Relaxed structures from a DFT study of the gas-phase ligand exchange Rh(acac)(cod) + Zn(C2H5)2 → Rh(C2H5)(cod) + Zn(C2H5)(acac); acac: acetylacetonate, cod: 1,5-cyclooctadiene

They can include metastable forms and fragments. Learned potentials proposed many of the starting structures.

A free molecule (10 C, 17 H and 1 Rh atoms, singlet), relaxed in ωB97X-D3(BJ):
28
pbc="F F F"
Rh 0.601 -0.583 -0.484
C 1.748 -2.238 -0.207
H 1.197 -3.169 -0.007
H 2.585 -2.113 0.494
C 2.073 -1.989 -1.645
H 3.113 -1.702 -1.859
H 1.484 -1.041 -2.057
H 1.746 -2.763 -2.353
C -0.997 0.737 -1.217
H -1.187 0.423 -2.25
C 0.15 1.487 -0.982
H 0.774 1.74 -1.848
C 0.421 2.31 0.263
H -0.105 3.281 0.209
H 1.498 2.546 0.27
C 0.062 1.58 1.573
H 0.675 1.992 2.39
H -0.982 1.781 1.856
C 0.289 0.076 1.49
H 1.127 -0.305 2.086
C -0.704 -0.855 1.132
H -0.582 -1.881 1.499
C -2.117 -0.507 0.708
H -2.541 -1.401 0.223
H -2.75 -0.309 1.593
C -2.19 0.678 -0.276
H -2.275 1.629 0.27
H -3.114 0.595 -0.87

The products' complex (17 C, 29 H, 2 O, 1 Rh and 1 Zn atoms, singlet), relaxed in ωB97X-D3(BJ):
50
pbc="F F F"
Rh 0.74 0.007 -1.239
C -2.899 0.955 3.538
H -2.295 1.874 3.6
H -3.799 1.196 2.951
H -3.193 0.64 4.548
C -2.105 -0.099 2.803
O -1.746 0.219 1.623
C -1.822 -1.32 3.445
H -2.2 -1.451 4.459
C -1.099 -2.39 2.883
C -0.891 -3.648 3.692
H 0.19 -3.831 3.792
H -1.315 -4.5 3.138
H -1.349 -3.593 4.688
O -0.582 -2.407 1.719
C 2.029 0.998 0.096
H 2.51 0.254 0.74
C 2.541 1.134 -1.209
H 3.361 0.461 -1.482
C 2.448 2.417 -2.028
H 3.343 2.506 -2.664
H 2.473 3.292 -1.361
C 1.197 2.454 -2.926
H 1.42 1.919 -3.864
H 0.96 3.494 -3.221
C -0.019 1.791 -2.31
H -0.739 1.385 -3.03
C -0.439 1.918 -0.999
H -1.455 1.593 -0.759
C 0.224 2.809 0.035
H -0.553 3.199 0.71
H 0.662 3.685 -0.464
C 1.285 2.07 0.868
H 0.787 1.578 1.719
H 2.001 2.791 1.305
Zn -0.634 -0.92 0.457
C 1.782 -1.75 -0.909
H 2.7 -1.573 -0.322
H 1.24 -2.558 -0.385
C 2.168 -2.251 -2.308
H 2.842 -3.126 -2.26
H 2.692 -1.477 -2.897
H 1.286 -2.561 -2.893
C -1.058 -1.231 -1.641
H -1.074 -2.319 -1.437
H -0.507 -1.181 -2.607
C -2.488 -0.718 -1.856
H -2.503 0.336 -2.17
H -3.095 -0.777 -0.937
H -3.023 -1.295 -2.631

The reactants' complex (17 C, 29 H, 2 O, 1 Rh and 1 Zn atoms, singlet), relaxed in ωB97X-D3(BJ):
50
pbc="F F F"
Rh -0.545 1.13 0.013
C 1.502 1.052 -3.78
H 1.297 0.546 -4.732
H 2.454 0.682 -3.368
H 1.614 2.133 -3.95
C 0.421 0.823 -2.753
O 0.557 1.484 -1.676
C -0.625 -0.077 -3.044
H -0.6 -0.562 -4.02
C -1.784 -0.272 -2.265
C -2.919 -1.092 -2.826
H -3.845 -0.499 -2.779
H -2.738 -1.413 -3.86
H -3.061 -1.978 -2.188
O -1.979 0.184 -1.095
C 1.12 1.557 1.272
H 2.005 1.296 0.685
C 0.455 2.737 0.92
H 0.879 3.313 0.089
C -0.524 3.495 1.795
H 0.018 4.106 2.54
H -1.061 4.205 1.146
C -1.548 2.573 2.483
H -1.18 2.244 3.467
H -2.47 3.139 2.683
C -1.886 1.358 1.63
H -2.883 1.351 1.176
C -1.236 0.12 1.728
H -1.785 -0.753 1.362
C -0.073 -0.2 2.645
H 0.373 -1.146 2.293
H -0.432 -0.4 3.671
C 1.005 0.894 2.637
H 1.977 0.455 2.909
H 0.796 1.656 3.403
Zn 0.638 -1.553 -0.513
C 2.517 -1.015 -0.769
H 2.598 0.064 -0.974
H 2.879 -1.524 -1.682
C 3.42 -1.399 0.414
H 3.112 -0.894 1.346
H 3.389 -2.483 0.621
H 4.48 -1.136 0.247
C -0.875 -2.795 -0.257
H -0.952 -3.389 -1.189
H -1.83 -2.253 -0.171
C -0.705 -3.749 0.936
H 0.238 -4.319 0.878
H -1.522 -4.49 1.009
H -0.686 -3.205 1.896
